Relaxed structures: I-42d CuAlTe2(001) on Ima2 Ba2In2O5(100)

1 cell of CuAlTe2(001) on 1 of Ba2In2O5(100), with [100] along [001]; the film is strained by +1.5% and −0.9% in the plane and −0.3% along its normal. The learned potential PET-MAD placed the film on the substrate, for up to three pairs of terminations. DFT then relaxed up to 6 Å on each side of the interface, with the rest of the substrate held and the rest of the film rigid, and the same atoms of each slab alone.

The interface (7 Al, 12 Ba, 7 Cu, 12 In, 30 O and 14 Te atoms), relaxed in r2SCAN+rVV10:
82
Lattice="5.9602 0 0 0 6.109 0 0 0 60.48" pbc="T T F"
O 3.003 3.656 6.753
In 2.968 5.389 7.455
O 2.931 0.383 9.042
O 5.783 2.768 9.524
Ba 3.046 2.927 9.733
Ba 5.94 0.22 9.853
O 1.511 4.612 11.493
O 4.454 4.67 11.537
In 5.941 3.1 11.572
In 2.954 0.003 11.801
O 1.485 1.521 11.766
O 4.424 1.51 11.819
Ba 2.98 3.143 13.49
Ba 0 6.021 13.49
O 5.802 3.382 13.954
O 2.821 5.782 13.954
In 3.132 0.379 15.845
O 5.184 0.802 15.845
O 2.204 2.253 15.845
In 0.152 2.676 15.845
O 5.802 3.382 17.736
O 2.821 5.782 17.736
Ba 2.98 3.143 18.2
Ba 0 6.021 18.2
O 4.464 1.501 19.883
O 1.484 1.553 19.883
In 2.951 0 20.018
In 5.931 3.055 20.018
O 1.484 4.556 20.152
O 4.464 4.608 20.152
Ba 0 0.088 21.836
Ba 2.98 2.966 21.836
O 2.821 0.327 22.3
O 5.802 2.727 22.3
In 0.152 3.433 24.191
O 2.204 3.856 24.191
O 5.184 5.307 24.191
In 3.132 5.73 24.191
O 2.821 0.327 26.081
O 5.802 2.727 26.081
Ba 0 0.088 26.545
Ba 2.98 2.966 26.545
O 1.462 4.565 28.124
In 5.945 3.091 28.299
O 4.468 4.59 28.348
In 2.934 6.082 28.363
O 4.452 1.539 28.507
O 1.479 1.583 28.474
Ba 5.93 0.177 30.24
Ba 2.973 3.004 30.271
O 2.697 5.802 30.486
O 0.23 3.039 30.747
O 4.356 1.254 32.289
In 2.999 5.809 32.522
Te 5.824 3.828 32.562
Al 4.729 1.843 33.85
Cu 1.638 4.668 34.185
Te 0.031 0.066 35.438
Te 2.963 2.965 35.501
Al 4.452 4.604 36.934
Cu 1.466 1.512 36.995
Te 2.975 0.064 38.447
Te 0.01 3.033 38.447
Cu 4.472 1.549 39.932
Al 1.491 4.604 39.938
Te 5.917 0.021 41.426
Te 3.036 3.086 41.429
Al 1.496 1.552 42.915
Cu 4.479 4.608 42.918
Te 5.955 3.118 44.409
Te 2.99 6.088 44.409
Al 4.471 1.549 45.901
Cu 1.492 4.604 45.894
Te 0.056 0.032 47.391
Te 2.937 3.076 47.388
Cu 1.476 1.585 48.917
Al 4.469 4.579 48.862
Te 3.079 0.122 50.344
Te 5.958 3.084 50.432
Al 1.051 5.169 51.633
Cu 5.096 0.929 51.717
Te 0.36 0.148 53.717

The strained slab of I-42d CuAlTe2(001) alone (7 Al, 7 Cu and 14 Te atoms), relaxed in r2SCAN+rVV10:
28
Lattice="5.9602 0 0 0 6.109 0 0 0 35.84" pbc="T T F"
Te 0.102 2.742 7.119
Cu 0.867 3.994 9.118
Al 4.985 1.999 9.186
Te 2.935 3.064 10.44
Te 0.06 6.042 10.452
Cu 1.47 1.534 11.931
Al 4.422 4.607 11.97
Te 2.952 0.071 13.448
Te 5.947 3.041 13.449
Cu 4.449 1.557 14.934
Al 1.468 4.611 14.94
Te 5.894 0.029 16.428
Te 3.013 3.093 16.431
Al 1.473 1.56 17.917
Cu 4.457 4.615 17.92
Te 5.933 3.125 19.411
Te 2.967 6.095 19.411
Al 4.448 1.556 20.902
Cu 1.469 4.611 20.896
Te 0.033 0.039 22.393
Te 2.914 3.083 22.39
Cu 1.453 1.592 23.919
Al 4.446 4.586 23.864
Te 3.056 0.129 25.346
Te 5.935 3.091 25.434
Al 1.028 5.177 26.635
Cu 5.073 0.937 26.719
Te 0.337 0.156 28.719
